Relaxed surfaces of Zn2CuAlS4 (I-4)

Miller indices refer to the conventional cell with roughly a = 5.3 Å, c = 10.7 Å. A slab's termination, or an adsorbate's site, needn't be the most stable one. Unless it was free, the lattice is the bulk crystal's, which may come from another functional.

A (102) slab (6 Al, 6 Cu, 24 S and 12 Zn atoms), relaxed in r2SCAN with the first 16 atoms held:
48
Lattice="5.3314 0 0 0 15.0812 0 0 0 23.6289" pbc="T T F"
S 1.313 1.923 10.84
S 1.378 13.206 10.848
Zn 0 0.001 10.867
Al 0 3.771 10.867
S 1.288 5.637 10.876
Cu 0 7.541 10.867
S 1.353 9.4 10.903
Zn 0 11.312 10.867
S 4.043 3.781 12.733
S 3.979 7.579 12.725
Zn 2.666 1.886 12.752
Zn 2.666 5.657 12.752
Al 2.666 9.427 12.752
S 3.954 11.293 12.761
Cu 2.666 13.197 12.752
S 4.018 15.056 12.789
S 1.409 1.885 6.786
S 1.346 5.689 7.043
S 1.308 9.369 6.992
S 1.48 13.196 7.044
Zn 0.384 0.041 7.521
Zn 0.361 3.66 7.522
Cu 0.407 11.328 7.585
Al 0.35 7.551 7.677
Cu 2.466 1.849 8.807
Zn 2.597 9.533 8.909
Al 2.651 13.208 8.926
S 3.929 0.021 8.995
S 3.989 3.686 9.04
Zn 2.686 5.596 8.972
S 3.943 7.564 9.023
S 3.981 11.362 8.964
S 1.235 1.917 14.626
S 1.387 9.436 14.616
S 1.26 13.204 14.58
Al 0.01 15.07 14.648
S 1.328 5.597 14.669
Zn 5.323 7.6 14.705
Cu 5.159 3.8 14.785
Zn 5.227 11.252 14.775
Al 3.086 5.633 16.037
Zn 2.998 13.097 16.049
Zn 2.987 1.911 16.062
Cu 3.102 9.403 16.071
S 4.101 0.001 16.526
S 4.077 7.467 16.649
S 4.064 11.285 16.727
S 3.993 3.783 16.774

A (100) slab (4 Al, 4 Cu, 16 S and 8 Zn atoms), relaxed in r2SCAN:
32
Lattice="5.3314 0 0 0 10.6653 0 0 0 24.8921" pbc="T T F"
S 1.208 4.264 6.758
S 3.971 1.195 6.93
Zn 0.017 2.746 7.804
Zn 2.422 4.727 8.449
Al 3.03 0.573 8.701
Cu 5.312 8.017 9.246
S 1.231 1.364 9.684
S 4.103 3.941 9.739
S 1.406 6.549 9.799
S 3.845 9.435 9.815
Cu 2.682 2.606 10.94
Al 5.293 5.309 11.068
Zn 2.617 7.969 11.204
Zn 0.071 10.663 11.169
S 1.337 3.979 12.318
S 3.924 1.319 12.449
S 4.073 6.652 12.443
S 1.329 9.312 12.574
Zn 0.049 2.637 13.688
Zn 2.595 5.33 13.723
Al 2.704 10.642 13.824
Cu 5.315 7.939 13.952
S 1.259 1.216 15.093
S 4.152 4.102 15.077
S 1.434 6.697 15.208
S 3.894 9.274 15.153
Cu 2.685 2.685 15.646
Al 4.967 5.906 16.191
Zn 0.244 10.06 16.443
Zn 2.649 8.079 17.088
S 4.026 6.527 17.962
S 1.458 9.597 18.134

A (110) slab (3 Al, 3 Cu, 12 S and 6 Zn atoms), relaxed in r2SCAN with the first 8 atoms held:
24
Lattice="6.5306 0 0 -2.1782 6.1566 0 0 0 23.6278" pbc="T T F"
S 5.438 0.751 10.84
Cu 3.265 0 10.885
Zn -1.089 3.078 10.885
S 1.104 3.858 10.931
Zn 0 0 12.77
S 2.197 0.811 12.753
Al 2.176 3.078 12.77
S 4.321 3.815 12.788
S 1.099 3.793 6.909
S 5.501 0.768 7.121
Zn 1.372 5.887 7.535
Cu -0.776 2.925 7.666
Zn 2.116 3.085 8.782
Al -0.003 0.021 8.911
S 2.136 0.759 9.049
S 4.312 3.908 9.058
S 1.053 3.817 14.638
Zn 1.122 6.153 14.623
S 5.471 0.834 14.753
Cu 5.296 3.272 14.806
Al -1.859 5.806 16.007
Zn 2.471 2.847 16.105
S 2.2 0.634 16.659
S 4.372 3.812 16.866

A (103) slab (4 Al, 4 Cu, 16 S and 8 Zn atoms), relaxed in r2SCAN with the first 12 atoms held:
32
Lattice="5.3314 0 0 -2.6657 9.612 0 0 0 25.6066" pbc="T T F"
Zn 2.666 0.741 10.767
S 4.043 2.602 11.12
Zn 2.666 4.438 11.507
S -1.353 6.327 11.858
Al 2.666 8.135 12.246
S 1.288 0.351 12.621
Cu 0 2.22 12.986
S 1.353 4.035 13.386
Zn 0 5.917 13.725
S 1.378 7.778 14.078
Zn 2.666 0.002 14.465
S 3.979 1.892 14.815
S 4.278 3.374 7.3
Cu 2.763 2.007 7.849
S -1.204 7.036 7.822
Zn 3.073 5.115 8.212
S 1.212 1.05 8.926
Zn 2.959 8.513 8.909
Al -0.024 2.954 9.258
S 1.282 4.794 9.636
Cu -0.209 6.636 9.86
S 1.299 8.413 10.422
Al 2.651 3.655 15.246
S -1.441 5.563 15.539
Cu 2.545 7.4 16.108
S -1.324 9.197 16.322
Zn -0.002 1.547 16.839
Zn 0.298 5.318 16.992
S 1.429 3.37 17.084
Al 0.443 9 17.705
S 1.32 7.013 18.008
S 4.026 1.08 18.612

A (110) slab (6 Al, 6 Cu, 24 S and 12 Zn atoms), relaxed in r2SCAN:
48
Lattice="7.5397 0 0 0 10.6653 0 0 0 25.4847" pbc="T T F"
S 5.742 4.065 6.732
S 2.031 3.98 6.979
Zn 0.074 4.913 7.597
Al 3.948 4.708 7.784
S 7.367 1.402 8.756
Zn 1.791 2.443 8.825
Cu 5.573 2.88 8.758
S 3.808 1.389 8.883
S 3.789 6.65 8.945
S 0.072 6.68 9.082
Cu 1.962 7.768 9.514
Zn 5.664 7.754 9.515
Al 3.777 0.19 10.726
Zn 7.528 0.263 10.661
S 1.842 4.013 10.822
S 5.693 4.111 10.815
S 1.922 9.516 10.848
S 5.62 9.496 10.895
Al 0.05 5.349 10.977
Zn 3.713 5.354 11.033
S 3.767 1.441 12.647
S 0.012 1.416 12.75
Zn 5.667 2.786 12.736
S 7.528 6.749 12.735
Zn 1.873 8.119 12.749
Cu 5.66 8.097 12.727
Cu 1.88 2.764 12.758
S 3.773 6.773 12.838
Zn 3.827 0.021 14.452
Al 7.49 0.016 14.508
S 1.92 4.163 14.59
S 5.618 4.184 14.637
S 5.698 9.346 14.663
S 1.847 9.444 14.67
Al 3.762 5.523 14.759
Zn 0.012 5.596 14.824
Zn 1.875 2.422 15.969
Cu 5.577 2.435 15.971
S 7.468 1.347 16.403
S 3.75 1.318 16.54
S 3.732 6.721 16.601
S 0.173 6.735 16.729
Zn 5.749 7.775 16.659
Cu 1.967 8.213 16.727
Al 3.591 10.041 17.701
Zn 7.466 10.246 17.887
S 5.508 9.312 18.506
S 1.797 9.397 18.752
